Relaxed structures: Pm-3m LaSn3(100) on I4/mmm Ba3In2O6(001)

4 cells of LaSn3(100) on 5 of Ba3In2O6(001), with [001] along [2-10]; the film is strained by −2.0% and −2.0% in the plane and +2.3% along its normal. The learned potential PET-MAD placed the film on the substrate, for up to three pairs of terminations. DFT then relaxed up to 6 Å on each side of the interface, with the rest of the substrate held and the rest of the film rigid, and the same atoms of each slab alone.

The interface (45 Ba, 30 In, 12 La, 90 O and 36 Sn atoms), relaxed in r2SCAN+rVV10:
213
Lattice="4.1927 8.3855 0 -8.3855 4.1927 0 0 0 60.48" pbc="T T F"
O -2.101 2.101 7.761
O -6.293 6.294 7.761
O -2.101 6.294 7.761
O 2.092 6.294 7.761
O -2.101 10.487 7.761
Ba -4.191 4.19 8.082
Ba 0.002 4.19 8.082
Ba -4.191 8.383 8.082
Ba 0.002 8.383 8.082
Ba -4.191 12.575 8.082
In -2.096 2.098 9.82
In -6.289 6.29 9.82
In -2.096 6.29 9.82
In 2.096 6.29 9.82
In -2.096 10.483 9.82
O -0.001 2.096 10.218
O -6.29 4.193 10.22
O -2.097 4.193 10.22
O 2.096 4.193 10.22
O -4.194 6.288 10.218
O -0.001 6.288 10.218
O -2.097 8.386 10.22
O 2.096 8.386 10.22
O -4.194 10.481 10.218
O -0.001 10.481 10.218
Ba -4.194 4.191 12.029
Ba -0.001 4.191 12.029
Ba -4.194 8.384 12.029
Ba -0.001 8.384 12.029
Ba 4.192 8.384 12.029
O -4.193 2.096 13.842
O 0 2.096 13.842
O -6.289 4.193 13.842
O -2.096 4.193 13.842
O 2.096 4.193 13.842
O -4.193 6.289 13.842
O 0 6.289 13.842
O -2.096 8.386 13.842
O 2.096 8.385 13.842
O -4.193 10.482 13.842
In -2.096 2.096 14.236
In -6.289 6.289 14.236
In -2.096 6.289 14.236
In 2.096 6.289 14.236
In -2.096 10.482 14.236
Ba 0 0 15.98
Ba -4.193 4.193 15.98
Ba 0 4.193 15.98
Ba -4.193 8.386 15.98
Ba 0 8.386 15.98
O -2.096 2.096 16.318
O -6.289 6.289 16.318
O -2.096 6.289 16.318
O 2.096 6.289 16.318
O -2.096 10.482 16.318
O 0 0 18.526
O -4.193 4.193 18.526
O 0 4.193 18.526
O -4.193 8.386 18.526
O 0 8.386 18.526
Ba -2.096 2.096 18.864
Ba -6.289 6.289 18.864
Ba -2.096 6.289 18.864
Ba 2.096 6.289 18.864
Ba -2.096 10.482 18.864
In 0 0 20.609
In -4.193 4.193 20.609
In 0 4.193 20.609
In -4.193 8.385 20.609
In 0 8.385 20.609
O -4.193 2.096 21.003
O 0 2.096 21.003
O -6.289 4.193 21.003
O -2.096 4.193 21.003
O 2.096 4.193 21.003
O -4.193 6.289 21.003
O 0 6.289 21.003
O -2.096 8.386 21.003
O 2.096 8.385 21.003
O -4.193 10.482 21.003
Ba -2.096 2.096 22.809
Ba -6.289 6.289 22.809
Ba -2.096 6.289 22.809
Ba 2.096 6.289 22.809
Ba -2.096 10.482 22.809
O -4.193 2.096 24.615
O 0 2.096 24.615
O -6.289 4.193 24.615
O -2.096 4.193 24.615
O 2.096 4.193 24.615
O -4.193 6.289 24.615
O 0 6.289 24.615
O -2.096 8.386 24.615
O 2.096 8.385 24.615
O -4.193 10.482 24.615
In 0 0 25.009
In -4.193 4.193 25.009
In 0 4.193 25.009
In -4.193 8.386 25.009
In 0 8.386 25.009
Ba -2.096 2.096 26.753
Ba -6.289 6.289 26.753
Ba -2.096 6.289 26.753
Ba 2.096 6.289 26.753
Ba -2.096 10.482 26.753
O 0 0 27.091
O -4.193 4.193 27.091
O 0 4.193 27.091
O -4.193 8.385 27.091
O 0 8.385 27.091
O -2.096 2.096 29.299
O -6.289 6.289 29.299
O -2.096 6.289 29.299
O 2.096 6.289 29.299
O -2.096 10.482 29.299
Ba 0 0 29.637
Ba -4.193 4.193 29.637
Ba 0 4.193 29.637
Ba -4.193 8.386 29.637
Ba 0 8.386 29.637
In -2.096 2.096 31.381
In -6.289 6.289 31.381
In -2.096 6.289 31.381
In 2.096 6.289 31.381
In -2.096 10.482 31.381
O -4.193 2.096 31.775
O 0 2.096 31.775
O -6.289 4.193 31.775
O -2.096 4.193 31.775
O 2.096 4.193 31.775
O -4.193 6.289 31.775
O 0 6.289 31.775
O -2.096 8.386 31.775
O 2.096 8.385 31.775
O -4.193 10.482 31.775
Ba -4.205 4.205 33.506
Ba 0.012 4.205 33.506
Ba -0.012 8.372 33.506
Ba -4.18 12.566 33.506
Ba -4.193 8.385 33.555
In -2.096 2.096 35.105
O 0.123 2.125 35.321
O -2.125 4.316 35.321
O 2.125 8.262 35.321
O -0.123 10.453 35.321
O 2.116 4.255 35.473
O -4.255 6.309 35.475
O -2.116 8.323 35.472
O -4.13 10.462 35.473
O -6.289 4.192 35.782
O 0 6.289 35.782
In -2.169 6.311 35.897
In 2.17 6.266 35.896
In -6.267 6.362 35.896
In -2.119 10.408 35.896
Ba -0.056 0.267 37.262
O -2.096 2.096 37.319
Ba -4.136 3.926 37.261
Ba -0.267 4.136 37.262
Ba 0.268 8.442 37.262
Ba -4.192 8.385 37.524
O -2.592 5.994 38.057
O 2.594 6.583 38.057
O -6.584 6.785 38.057
O -1.803 9.983 38.057
Sn -2.096 2.096 39.559
La 1.173 2.964 40.252
La -2.966 5.364 40.252
La 2.966 7.211 40.251
La -1.173 9.61 40.251
Sn -6.288 4.191 40.712
Sn 0.001 6.286 40.712
Sn -4.193 8.383 41.01
Sn -0.11 1.061 42.765
Sn -4.084 3.127 42.765
Sn -1.064 4.079 42.764
Sn 1.988 5.252 42.841
Sn -5.255 6.178 42.841
Sn -1.989 7.32 42.841
Sn 1.063 8.492 42.765
Sn -3.131 10.586 42.841
Sn -2.096 2.093 45.27
La 1.048 3.141 45.27
Sn -6.289 4.189 45.27
La -3.145 5.238 45.27
Sn 0 6.286 45.27
La 3.144 7.334 45.27
Sn -4.193 8.382 45.27
La -1.048 9.43 45.27
Sn 0 1.045 47.716
Sn -4.193 3.141 47.716
Sn -1.048 4.189 47.716
Sn 2.096 5.238 47.716
Sn -5.241 6.286 47.716
Sn -2.096 7.334 47.716
Sn 1.048 8.382 47.716
Sn -3.145 10.479 47.716
La 1.043 3.143 50.017
La -3.15 5.239 50.017
La 3.139 7.335 50.017
La -1.054 9.432 50.017
Sn -2.102 2.097 50.656
Sn -6.294 4.193 50.656
Sn -0.005 6.29 50.656
Sn -4.198 8.386 50.656
Sn 0.002 1.061 52.786
Sn -4.191 3.158 52.786
Sn -1.051 4.191 52.792
Sn 2.098 5.254 52.786
Sn -5.244 6.287 52.792
Sn -2.095 7.35 52.786
Sn 1.045 8.384 52.792
Sn -3.147 10.48 52.792

The strained slab of Pm-3m LaSn3(100) alone (12 La and 36 Sn atoms), relaxed in r2SCAN+rVV10:
48
Lattice="4.1927 8.3855 0 -8.3855 4.1927 0 0 0 25.6" pbc="T T F"
Sn -2.09 2.088 6.525
Sn -6.283 4.184 6.513
Sn 0.006 6.28 6.513
Sn -4.186 8.377 6.508
La 1.056 3.136 6.727
La -3.14 5.234 6.727
La 3.151 7.327 6.727
La -1.044 9.424 6.727
Sn 0.007 1.038 8.986
Sn -4.19 3.137 8.986
Sn -1.042 4.184 8.986
Sn 2.101 5.232 8.987
Sn -5.234 6.281 8.986
Sn -2.092 7.329 8.987
Sn 1.054 8.376 8.986
Sn -3.139 10.471 8.986
Sn -2.09 2.086 11.391
La 1.055 3.134 11.391
Sn -6.282 4.182 11.391
La -3.138 5.231 11.391
Sn 0.007 6.279 11.391
La 3.151 7.327 11.391
Sn -4.186 8.375 11.391
La -1.041 9.423 11.391
Sn 0.007 1.038 13.837
Sn -4.186 3.134 13.837
Sn -1.041 4.182 13.837
Sn 2.103 5.231 13.837
Sn -5.234 6.279 13.837
Sn -2.09 7.327 13.837
Sn 1.055 8.375 13.837
Sn -3.138 10.472 13.837
La 1.049 3.136 16.139
La -3.143 5.232 16.139
La 3.146 7.328 16.139
La -1.047 9.425 16.139
Sn -2.095 2.09 16.778
Sn -6.287 4.186 16.778
Sn 0.002 6.283 16.778
Sn -4.191 8.379 16.778
Sn 0.009 1.054 18.907
Sn -4.184 3.15 18.907
Sn -1.044 4.184 18.914
Sn 2.105 5.247 18.907
Sn -5.237 6.28 18.914
Sn -2.088 7.343 18.907
Sn 1.052 8.377 18.914
Sn -3.141 10.473 18.914

The interface (45 Ba, 30 In, 12 La, 90 O and 36 Sn atoms), relaxed in r2SCAN+rVV10:
213
Lattice="4.1927 8.3855 0 -8.3855 4.1927 0 0 0 60.48" pbc="T T F"
O -2.101 2.101 7.723
O -6.293 6.294 7.723
O -2.101 6.294 7.723
O 2.092 6.294 7.723
O -2.101 10.487 7.723
Ba -4.191 4.19 8.044
Ba 0.002 4.19 8.044
Ba -4.191 8.383 8.044
Ba 0.002 8.383 8.044
Ba -4.191 12.575 8.044
In -2.096 2.098 9.782
In -6.289 6.29 9.782
In -2.096 6.29 9.782
In 2.096 6.29 9.782
In -2.096 10.483 9.782
O -0.001 2.096 10.179
O -6.29 4.193 10.182
O -2.097 4.193 10.182
O 2.096 4.193 10.182
O -4.194 6.288 10.179
O -0.001 6.288 10.179
O -2.097 8.386 10.182
O 2.096 8.386 10.182
O -4.194 10.481 10.179
O -0.001 10.481 10.179
Ba -4.194 4.191 11.99
Ba -0.001 4.191 11.99
Ba -4.194 8.384 11.99
Ba -0.001 8.384 11.99
Ba 4.192 8.384 11.99
O -4.193 2.096 13.804
O 0 2.096 13.804
O -6.289 4.193 13.804
O -2.096 4.193 13.804
O 2.096 4.193 13.804
O -4.193 6.289 13.804
O 0 6.289 13.804
O -2.096 8.386 13.804
O 2.096 8.385 13.804
O -4.193 10.482 13.804
In -2.096 2.096 14.198
In -6.289 6.289 14.198
In -2.096 6.289 14.198
In 2.096 6.289 14.198
In -2.096 10.482 14.198
Ba 0 0 15.942
Ba -4.193 4.193 15.942
Ba 0 4.193 15.942
Ba -4.193 8.386 15.942
Ba 0 8.386 15.942
O -2.096 2.096 16.28
O -6.289 6.289 16.28
O -2.096 6.289 16.28
O 2.096 6.289 16.28
O -2.096 10.482 16.28
O 0 0 18.488
O -4.193 4.193 18.488
O 0 4.193 18.488
O -4.193 8.386 18.488
O 0 8.386 18.488
Ba -2.096 2.096 18.826
Ba -6.289 6.289 18.826
Ba -2.096 6.289 18.826
Ba 2.096 6.289 18.826
Ba -2.096 10.482 18.826
In 0 0 20.57
In -4.193 4.193 20.57
In 0 4.193 20.57
In -4.193 8.385 20.57
In 0 8.385 20.57
O -4.193 2.096 20.964
O 0 2.096 20.964
O -6.289 4.193 20.964
O -2.096 4.193 20.964
O 2.096 4.193 20.964
O -4.193 6.289 20.964
O 0 6.289 20.964
O -2.096 8.386 20.964
O 2.096 8.385 20.964
O -4.193 10.482 20.964
Ba -2.096 2.096 22.771
Ba -6.289 6.289 22.771
Ba -2.096 6.289 22.771
Ba 2.096 6.289 22.771
Ba -2.096 10.482 22.771
O -4.193 2.096 24.577
O 0 2.096 24.577
O -6.289 4.193 24.577
O -2.096 4.193 24.577
O 2.096 4.193 24.577
O -4.193 6.289 24.577
O 0 6.289 24.577
O -2.096 8.386 24.577
O 2.096 8.385 24.577
O -4.193 10.482 24.577
In 0 0 24.971
In -4.193 4.193 24.971
In 0 4.193 24.971
In -4.193 8.386 24.971
In 0 8.386 24.971
Ba -2.096 2.096 26.715
Ba -6.289 6.289 26.715
Ba -2.096 6.289 26.715
Ba 2.096 6.289 26.715
Ba -2.096 10.482 26.715
O 0 0 27.053
O -4.193 4.193 27.053
O 0 4.193 27.053
O -4.193 8.385 27.053
O 0 8.385 27.053
O -2.096 2.096 29.261
O -6.289 6.289 29.261
O -2.096 6.289 29.261
O 2.096 6.289 29.261
O -2.096 10.482 29.261
Ba 0 0 29.599
Ba -4.193 4.193 29.599
Ba 0 4.193 29.599
Ba -4.193 8.386 29.599
Ba 0 8.386 29.599
In -2.096 2.096 31.343
In -6.289 6.289 31.343
In -2.096 6.289 31.343
In 2.096 6.289 31.343
In -2.096 10.482 31.343
O -4.193 2.096 31.737
O 0 2.096 31.737
O -6.289 4.193 31.737
O -2.096 4.193 31.737
O 2.096 4.193 31.737
O -4.193 6.289 31.737
O 0 6.289 31.737
O -2.096 8.386 31.737
O 2.096 8.385 31.737
O -4.193 10.482 31.737
Ba -4.168 4.199 33.502
Ba -0.003 4.198 33.527
Ba -4.189 8.379 33.508
Ba 0.008 8.376 33.504
Ba 4.17 8.392 33.504
O -6.285 4.203 35.178
O -4.163 2.099 35.295
O -0.033 2.103 35.344
O -2.079 8.367 35.339
O -4.224 10.48 35.331
O 2.094 4.204 35.365
O -4.144 6.291 35.406
O 0.013 6.29 35.426
O -2.075 4.19 35.545
O 2.08 8.384 35.487
In -2.107 10.498 35.546
In -6.271 6.286 35.593
In -2.1 2.097 35.747
In 2.092 6.298 35.743
In -2.062 6.267 35.778
Ba -4.384 4.205 37.437
Ba -4.102 8.434 37.423
Ba -0.117 8.535 37.364
Ba 0.171 4 37.482
Ba -8.242 4.184 37.468
O -6.391 6.153 37.637
O -2.066 10.569 37.599
O -2.189 2.049 37.886
O 2.204 6.124 37.868
O -2.057 6.525 37.897
Sn -1.391 6.246 39.913
Sn 1.931 6.516 39.931
Sn -2.429 1.815 39.999
Sn -6.902 3.73 40.807
Sn -5.048 7.98 40.803
Sn -1.538 9.061 40.825
Sn 0.382 2.543 40.858
Sn -3.728 4.589 40.866
Sn -3.821 9.982 42.898
Sn -1.701 3.663 43.094
Sn -5.967 5.791 43.11
Sn 0.287 7.902 43.19
La -0.73 0.496 43.297
La -4.884 2.665 43.346
La 1.371 4.757 43.306
La -2.839 6.832 43.274
Sn -2.791 1.599 45.653
Sn 0.353 2.647 45.653
Sn -6.984 3.695 45.653
Sn -3.84 4.743 45.653
Sn -0.695 5.792 45.653
Sn 2.45 6.84 45.653
Sn -4.888 7.888 45.653
Sn -1.743 8.936 45.653
La -0.695 0.551 48.099
La -4.888 2.647 48.099
Sn -1.743 3.695 48.099
La 1.401 4.743 48.099
Sn -5.936 5.792 48.099
La -2.791 6.84 48.099
Sn 0.353 7.888 48.099
Sn -3.839 9.984 48.099
Sn -2.791 1.605 50.472
Sn 0.353 2.65 50.472
Sn -6.983 3.701 50.472
Sn -3.84 4.747 50.472
Sn -0.694 5.797 50.472
Sn 2.449 6.843 50.472
Sn -4.887 7.894 50.472
Sn -1.743 8.939 50.472
La -0.708 0.556 52.784
La -4.901 2.652 52.784
Sn -1.756 3.701 52.793
La 1.388 4.748 52.784
Sn -5.949 5.797 52.793
La -2.805 6.845 52.784
Sn 0.34 7.893 52.793
Sn -3.853 9.99 52.793

The strained slab of Pm-3m LaSn3(100) alone (12 La and 36 Sn atoms), relaxed in r2SCAN+rVV10:
48
Lattice="4.1927 8.3855 0 -8.3855 4.1927 0 0 0 25.6" pbc="T T F"
Sn -2.765 1.594 6.75
Sn 0.385 2.646 6.756
Sn -6.958 3.69 6.75
Sn -3.808 4.742 6.756
Sn -0.669 5.787 6.75
Sn 2.481 6.839 6.756
Sn -4.862 7.883 6.75
Sn -1.711 8.935 6.756
Sn -1.714 3.692 9.051
Sn -5.906 5.788 9.051
Sn 0.383 7.884 9.051
Sn -3.81 9.981 9.051
La -0.665 0.547 9.442
La -4.858 2.643 9.442
La 1.431 4.74 9.442
La -2.762 6.836 9.442
Sn -2.763 1.593 11.764
Sn 0.382 2.641 11.764
Sn -6.955 3.689 11.764
Sn -3.811 4.738 11.764
Sn -0.666 5.786 11.764
Sn 2.478 6.834 11.764
Sn -4.859 7.882 11.764
Sn -1.714 8.93 11.764
La -0.666 0.545 14.21
La -4.859 2.641 14.21
Sn -1.714 3.689 14.21
La 1.43 4.738 14.21
Sn -5.907 5.786 14.21
La -2.763 6.834 14.21
Sn 0.382 7.882 14.21
Sn -3.811 9.978 14.21
Sn -2.762 1.599 16.583
Sn 0.382 2.645 16.583
Sn -6.955 3.695 16.583
Sn -3.811 4.741 16.583
Sn -0.666 5.792 16.583
Sn 2.478 6.837 16.583
Sn -4.858 7.888 16.583
Sn -1.715 8.934 16.583
La -0.68 0.55 18.895
La -4.872 2.646 18.895
Sn -1.728 3.695 18.904
La 1.417 4.743 18.895
Sn -5.92 5.791 18.904
La -2.776 6.839 18.895
Sn 0.369 7.888 18.904
Sn -3.824 9.984 18.904
